Relaxed structures: Fm-3m Ca(111) on P63/mmc Hf2S(0001)

3 cells of Ca(111) on 4 of Hf2S(0001), with [11-2] along [11-20]; the film is strained by −1.1% and −1.1% in the plane and +0.3% along its normal. The learned potential PET-MAD placed the film on the substrate, for up to three pairs of terminations. DFT then relaxed up to 6 Å on each side of the interface, with the rest of the substrate held and the rest of the film rigid, and the same atoms of each slab alone.

The interface (Ca12Hf16S8), relaxed in r2SCAN+rVV10:
36
Lattice="6.7315 0 0 -3.3657 5.8296 0 0 0 35.84" pbc="T T F"
Hf 1.683 0.972 7.123
Hf 5.049 0.972 7.123
Hf 0 3.887 7.123
Hf 3.366 3.887 7.123
Hf 0.003 1.942 9.427
Hf 3.368 1.942 9.427
Hf -1.68 4.857 9.427
Hf 1.685 4.857 9.427
S 1.683 2.913 11.193
S 5.048 2.913 11.193
S 0 5.828 11.193
S 3.366 5.828 11.193
Hf -0.001 1.941 12.972
Hf 3.366 1.941 12.97
Hf -1.683 4.855 12.97
Hf 1.683 4.856 12.971
Hf 1.676 0.974 15.329
Hf 5.054 0.974 15.33
Hf -0.001 3.878 15.33
Hf 3.365 3.885 15.319
S 0.001 5.828 16.912
S 1.707 2.924 17.021
S 5.028 2.927 17.021
S 3.366 5.801 17.021
Ca 0 1.939 18.872
Ca 3.367 3.882 19.001
Ca 0.001 5.819 19.513
Ca 5.673 0.018 22.395
Ca 2.201 2.01 22.389
Ca -1.154 3.838 22.398
Ca 1.131 0.036 25.586
Ca 4.497 1.979 25.586
Ca 1.131 3.922 25.586
Ca 3.371 0.038 28.74
Ca 0.005 1.982 28.74
Ca 3.371 3.925 28.74

The strained slab of Fm-3m Ca(111) alone (Ca12), relaxed in r2SCAN+rVV10:
12
Lattice="6.7315 0 0 -3.3657 5.8296 0 0 0 23.04" pbc="T T F"
Ca 3.367 0.017 6.778
Ca 0 1.961 6.774
Ca 3.364 3.904 6.781
Ca 5.603 0.021 9.912
Ca 2.236 1.963 9.913
Ca -1.127 3.905 9.912
Ca 1.114 0.016 13.112
Ca 4.48 1.959 13.112
Ca 1.114 3.902 13.112
Ca 3.354 0.019 16.266
Ca -0.011 1.962 16.266
Ca 3.354 3.905 16.266

The interface (Ca12Hf16S8), relaxed in r2SCAN+rVV10:
36
Lattice="6.7315 0 0 -3.3657 5.8296 0 0 0 35.84" pbc="T T F"
S 1.681 2.911 6.712
S 5.047 2.911 6.712
S -0.002 5.826 6.712
S 3.364 5.826 6.712
Hf 0.001 1.941 8.246
Hf 3.367 1.941 8.246
Hf -1.682 4.855 8.246
Hf 1.684 4.855 8.246
Hf 1.683 0.971 10.656
Hf 5.048 0.971 10.656
Hf 0 3.886 10.656
Hf 3.366 3.886 10.656
S -1.673 2.919 12.417
S 1.675 2.919 12.417
S -3.364 5.828 12.402
S 0.002 5.817 12.417
Hf 1.68 0.968 14.161
Hf 5.055 0.968 14.16
Hf 0 3.885 14.22
Hf 3.366 3.891 14.16
Hf 3.367 1.944 16.449
Hf 0.003 1.857 16.538
Hf -1.755 4.897 16.539
Hf 1.753 4.899 16.538
Ca 0.008 3.863 19.47
Ca 3.371 5.807 19.527
Ca 3.374 1.917 19.608
Ca -1.103 1.915 22.811
Ca 2.244 3.859 22.811
Ca -1.112 5.788 22.81
Ca 1.141 1.923 26.032
Ca -2.225 3.867 26.032
Ca 1.141 5.81 26.032
Ca 3.381 1.926 29.186
Ca 0.015 3.869 29.186
Ca -3.351 5.813 29.186
